Relaxed point defects in InAlGa2As4 (Pmn21)

Each is one defect in a periodic cell, named by the atoms that it adds and removes. Nearby atoms may have rearranged, and its site needn't be the most stable one. Unless it was free, the lattice is the bulk crystal's, which may come from another functional.

One interstitial H atom (Al6As24Ga12HIn6, charge +1), relaxed in r2SCAN+rVV10:
49
Lattice="0 7.0314 -6.6902 8.1091 0 -6.6902 -8.1091 -7.0314 -6.6902" pbc="T T T"
As -0.022 -1.13 -17.394
Al -0.021 1.253 -16.736
As -2.225 -2.412 -14.294
As -0.032 1.457 -14.28
As -0.03 -5.696 -14.248
As 5.96 4.659 -14.236
In -0.036 -1.104 -14.06
As -4.098 1.158 -14.077
As 4.03 1.157 -14.063
Ga -2.066 -4.661 -13.366
Al -4.1 -1.166 -13.362
Ga -2.115 2.391 -13.339
Ga 2.039 2.4 -13.337
H -0.022 -1.226 -11.973
As -1.972 -4.642 -10.917
As 1.917 -4.636 -10.921
As -4.064 -1.295 -10.915
As 4.045 -1.303 -10.881
As -1.971 2.388 -10.893
As 1.914 2.394 -10.892
As 6.153 2.37 -10.913
As 4.016 5.729 -10.91
As -0.018 -1.151 -10.446
Ga -6.073 -2.382 -10.066
Ga 6.038 4.646 -10.074
In -4.087 -5.875 -10.016
Ga -2.101 -2.407 -9.969
Ga 2.076 -2.405 -9.969
In -4.086 1.158 -9.997
In 4.034 1.164 -9.992
Al -0.021 1.279 -9.979
Ga 1.999 4.671 -10.011
As -5.938 -2.395 -7.594
As 2.093 4.664 -7.551
As -2.16 -2.372 -7.524
As 2.104 -2.367 -7.527
As -0.024 1.333 -7.537
As 4.025 1.159 -7.371
Ga -6.118 -4.648 -6.681
Al 4.032 -1.175 -6.664
Ga -2.066 2.391 -6.669
Ga 2.008 2.395 -6.673
In -0.032 5.904 -6.67
Al -4.076 -1.16 -6.635
In -0.03 -1.131 -6.641
As 1.901 2.379 -4.223
As -0.024 -1.14 -4.019
Ga -2.028 -2.365 -3.312
Al -0.02 1.208 -3.321

One interstitial H atom (Al6As24Ga12HIn6, charge -1), loosely relaxed in r2SCAN+rVV10:
49
Lattice="0 7.0314 -6.6902 8.1091 0 -6.6902 -8.1091 -7.0314 -6.6902" pbc="T T T"
As -0.043 -1.247 -17.529
Al 0.459 0.946 -16.576
H 1.86 0.206 -15.976
As 2.109 -2.319 -14.356
As 0.003 -5.688 -14.32
As -2.112 -2.395 -14.293
As 5.981 4.666 -14.319
As -0.055 1.382 -14.231
As -4.067 1.148 -14.137
As 4.056 1.191 -14.108
Al -4.045 -1.193 -13.421
In -0.005 -1.1 -13.406
Ga -2.096 2.414 -13.36
Ga 2.013 2.393 -13.4
Ga -2.014 -4.652 -13.324
As 1.953 -4.56 -11.05
As -4.023 -1.39 -10.977
As 4.047 -1.299 -10.972
As 6.188 2.343 -10.957
As -1.701 -4.784 -10.879
As -2.002 2.34 -10.908
As 1.927 2.384 -10.936
As 4.058 5.698 -10.944
As -0.018 -1.134 -10.767
In -3.937 -5.87 -10.086
Ga -1.984 -2.48 -10.09
Ga -6.102 -2.387 -10.125
Ga 2.019 -2.336 -10.088
Al -0.02 1.217 -10.064
Ga 6.079 4.601 -10.067
Ga 2.019 4.661 -10.068
In -4.202 1.069 -10.039
In 4.057 1.149 -10.046
As -2.15 -2.367 -7.616
As 2.12 -2.365 -7.619
As -0.001 1.339 -7.604
As 2.129 4.652 -7.611
As 4.074 1.151 -7.41
Ga -6.074 -4.594 -6.792
In -0.004 5.908 -6.757
Al -4.075 -1.151 -6.746
Al 4.049 -1.194 -6.711
In -0.018 -1.138 -6.733
Ga -2.043 2.405 -6.722
Ga 2.041 2.376 -6.715
As 1.981 2.325 -4.259
As -0.018 -1.175 -4.095
Ga -2.046 -2.406 -3.398
Al 0.03 1.174 -3.385

One interstitial H atom (Al6As24Ga12HIn6, atomic moments summing to 0.5 μB), relaxed in r2SCAN+rVV10:
49
Lattice="0 7.0314 -6.6902 8.1091 0 -6.6902 -8.1091 -7.0314 -6.6902" pbc="T T T"
As 1.934 1.799 -17.828
As -0.046 -1.263 -17.446
Al -0.057 1.049 -16.734
As -0.047 -5.732 -14.327
As -2.128 -2.381 -14.276
As -0.012 1.34 -14.297
As 5.95 4.663 -14.27
As 2.098 -2.411 -14.245
As -4.029 1.115 -14.15
As 4.023 1.148 -14.112
Ga -2.049 -4.641 -13.402
Al -4.068 -1.208 -13.388
In -0.016 -1.123 -13.383
Ga -2.062 2.393 -13.408
Ga 2.012 2.421 -13.438
As 1.898 2.403 -10.966
As -1.887 -4.671 -10.949
As -4.038 -1.416 -10.935
As 4.026 -1.261 -10.929
As -1.978 2.438 -10.948
As 6.141 2.35 -10.95
As 4.05 5.698 -10.918
As -0.094 -1.034 -10.755
H 1.823 -3.63 -10.527
In -4.028 -5.892 -10.082
Ga 1.995 4.671 -10.064
Ga -6.095 -2.415 -10.029
Ga -2.002 -2.41 -10.035
In -3.971 1.04 -10.036
In 4.014 1.183 -10.034
Al -0.048 1.288 -10.044
Ga 6.063 4.592 -10.041
Ga 1.962 -2.068 -9.948
As -2.148 -2.367 -7.584
As -0.025 1.362 -7.588
As 2.105 4.667 -7.601
As 2.097 -2.299 -7.531
As 4.033 1.169 -7.403
Ga -6.085 -4.744 -6.821
Al -4.094 -1.189 -6.692
Al 4.044 -1.161 -6.666
In -0.051 -1.098 -6.679
Ga -2.078 2.395 -6.711
Ga 2.012 2.407 -6.699
In -0.022 5.888 -6.695
As 1.922 2.345 -4.242
As -0.045 -1.156 -4.062
Al -0.029 1.18 -3.384
Ga -2.075 -2.34 -3.338
